Relaxed surfaces of Pd2Th (Cmcm)

Miller indices refer to the conventional cell with roughly a = 4.1 Å, b = 57.4 Å, c = 4.2 Å. A slab's termination, or an adsorbate's site, needn't be the most stable one. Unless it was free, the lattice is the bulk crystal's, which may come from another functional.

A (010) slab (16 Pd and 8 Th atoms), relaxed in RPBE:
24
Lattice="4.1817 0 0 0 4.2335 0 0 0 42.6226" pbc="T T F"
Pd 0 3.175 8.114
Th 2.091 1.058 8.321
Th 0 3.175 11.05
Pd 2.091 1.058 11.298
Pd 0 1.058 13.337
Pd 2.091 3.175 13.332
Pd 2.091 1.058 15.456
Th 0 3.175 15.474
Pd 0 1.058 17.577
Pd 2.091 3.175 17.584
Pd 2.091 1.058 19.598
Th 0 3.175 19.904
Th 2.091 1.058 22.719
Pd 0 3.175 23.025
Pd 0 1.058 25.039
Pd 2.091 3.175 25.046
Th 2.091 1.058 27.149
Pd 0 3.175 27.167
Pd 0 1.058 29.291
Pd 2.091 3.175 29.286
Pd 0 3.175 31.324
Th 2.091 1.058 31.573
Th 0 3.175 34.302
Pd 2.091 1.058 34.509

A (010) slab with H added as an adsorbate (1 H, 32 Pd and 16 Th atoms), relaxed in RPBE with the first 42 atoms held:
49
Lattice="4.1817 4.2335 0 -4.1817 4.2335 0 0 0 42.6226" pbc="T T F"
Pd 0 3.175 6.864
Pd 0 7.409 6.864
Th -2.091 5.292 7.071
Th 2.091 5.292 7.071
Th 0 3.175 9.8
Th 0 7.409 9.8
Pd -2.091 5.292 10.048
Pd 2.091 5.292 10.048
Pd 0 1.058 12.087
Pd -2.091 3.175 12.082
Pd 2.091 3.175 12.082
Pd 0 5.292 12.087
Th 0 3.175 14.224
Pd -2.091 5.292 14.206
Pd 2.091 5.292 14.206
Th 0 7.409 14.224
Pd 0 1.058 16.327
Pd -2.091 3.175 16.334
Pd 2.091 3.175 16.334
Pd 0 5.292 16.327
Pd -2.091 5.292 18.348
Pd 2.091 5.292 18.348
Th 0 3.175 18.654
Th 0 7.409 18.654
Th -2.091 5.292 21.469
Th 2.091 5.292 21.469
Pd 0 3.175 21.775
Pd 0 7.409 21.775
Pd 0 1.058 23.789
Pd -2.091 3.175 23.796
Pd 2.091 3.175 23.796
Pd 0 5.292 23.789
Pd 0 3.175 25.917
Th -2.091 5.292 25.899
Th 2.091 5.292 25.899
Pd 0 7.409 25.917
Pd 0 1.058 28.041
Pd -2.091 3.175 28.036
Pd 2.091 3.175 28.036
Pd 0 5.292 28.041
Pd 0 3.175 30.074
Pd 0 7.409 30.074
Th -2.091 5.306 30.323
Th 2.091 5.284 30.324
Th -0.028 3.126 33.077
Th 0.028 7.359 33.077
Pd 2.091 5.179 33.271
Pd -2.091 5.269 33.346
H -2.091 3.692 34.384

A (010) slab with H added as an adsorbate (1 H, 32 Pd and 16 Th atoms), relaxed in RPBE with the first 42 atoms held:
49
Lattice="4.1817 4.2335 0 -4.1817 4.2335 0 0 0 42.6226" pbc="T T F"
Pd 0 3.175 6.864
Pd 0 7.409 6.864
Th -2.091 5.292 7.071
Th 2.091 5.292 7.071
Th 0 3.175 9.8
Th 0 7.409 9.8
Pd -2.091 5.292 10.048
Pd 2.091 5.292 10.048
Pd 0 1.058 12.087
Pd -2.091 3.175 12.082
Pd 2.091 3.175 12.082
Pd 0 5.292 12.087
Th 0 3.175 14.224
Pd -2.091 5.292 14.206
Pd 2.091 5.292 14.206
Th 0 7.409 14.224
Pd 0 1.058 16.327
Pd -2.091 3.175 16.334
Pd 2.091 3.175 16.334
Pd 0 5.292 16.327
Pd -2.091 5.292 18.348
Pd 2.091 5.292 18.348
Th 0 3.175 18.654
Th 0 7.409 18.654
Th -2.091 5.292 21.469
Th 2.091 5.292 21.469
Pd 0 3.175 21.775
Pd 0 7.409 21.775
Pd 0 1.058 23.789
Pd -2.091 3.175 23.796
Pd 2.091 3.175 23.796
Pd 0 5.292 23.789
Pd 0 3.175 25.917
Th -2.091 5.292 25.899
Th 2.091 5.292 25.899
Pd 0 7.409 25.917
Pd 0 1.058 28.041
Pd -2.091 3.175 28.036
Pd 2.091 3.175 28.036
Pd 0 5.292 28.041
Pd 0 3.175 30.074
Pd 0 7.409 30.074
Th -2.091 5.289 30.328
Th 2.091 5.295 30.328
Th 0.006 3.175 33.071
Th -0.006 7.409 33.071
Pd -2.091 5.278 33.319
Pd 2.091 5.306 33.319
H 2.091 3.175 34.271

A (010) slab with CO added as an adsorbate (1 C, 1 O, 32 Pd and 16 Th atoms), relaxed in RPBE with the first 42 atoms held:
50
Lattice="4.1817 4.2335 0 -4.1817 4.2335 0 0 0 42.6226" pbc="T T F"
Pd 0 3.175 6.864
Pd 0 7.409 6.864
Th -2.091 5.292 7.071
Th 2.091 5.292 7.071
Th 0 3.175 9.8
Th 0 7.409 9.8
Pd -2.091 5.292 10.048
Pd 2.091 5.292 10.048
Pd 0 1.058 12.087
Pd -2.091 3.175 12.082
Pd 2.091 3.175 12.082
Pd 0 5.292 12.087
Th 0 3.175 14.224
Pd -2.091 5.292 14.206
Pd 2.091 5.292 14.206
Th 0 7.409 14.224
Pd 0 1.058 16.327
Pd -2.091 3.175 16.334
Pd 2.091 3.175 16.334
Pd 0 5.292 16.327
Pd -2.091 5.292 18.348
Pd 2.091 5.292 18.348
Th 0 3.175 18.654
Th 0 7.409 18.654
Th -2.091 5.292 21.469
Th 2.091 5.292 21.469
Pd 0 3.175 21.775
Pd 0 7.409 21.775
Pd 0 1.058 23.789
Pd -2.091 3.175 23.796
Pd 2.091 3.175 23.796
Pd 0 5.292 23.789
Pd 0 3.175 25.917
Th -2.091 5.292 25.899
Th 2.091 5.292 25.899
Pd 0 7.409 25.917
Pd 0 1.058 28.041
Pd -2.091 3.175 28.036
Pd 2.091 3.175 28.036
Pd 0 5.292 28.041
Pd 0 3.175 30.074
Pd 0 7.409 30.074
Th -2.092 5.304 30.326
Th 2.09 5.28 30.326
Th 0.098 7.41 33.097
Th -0.091 3.176 33.163
Pd -2.034 5.322 33.261
Pd 2.147 5.263 33.26
C 2.246 3.174 34.426
O 1.208 3.174 35.181
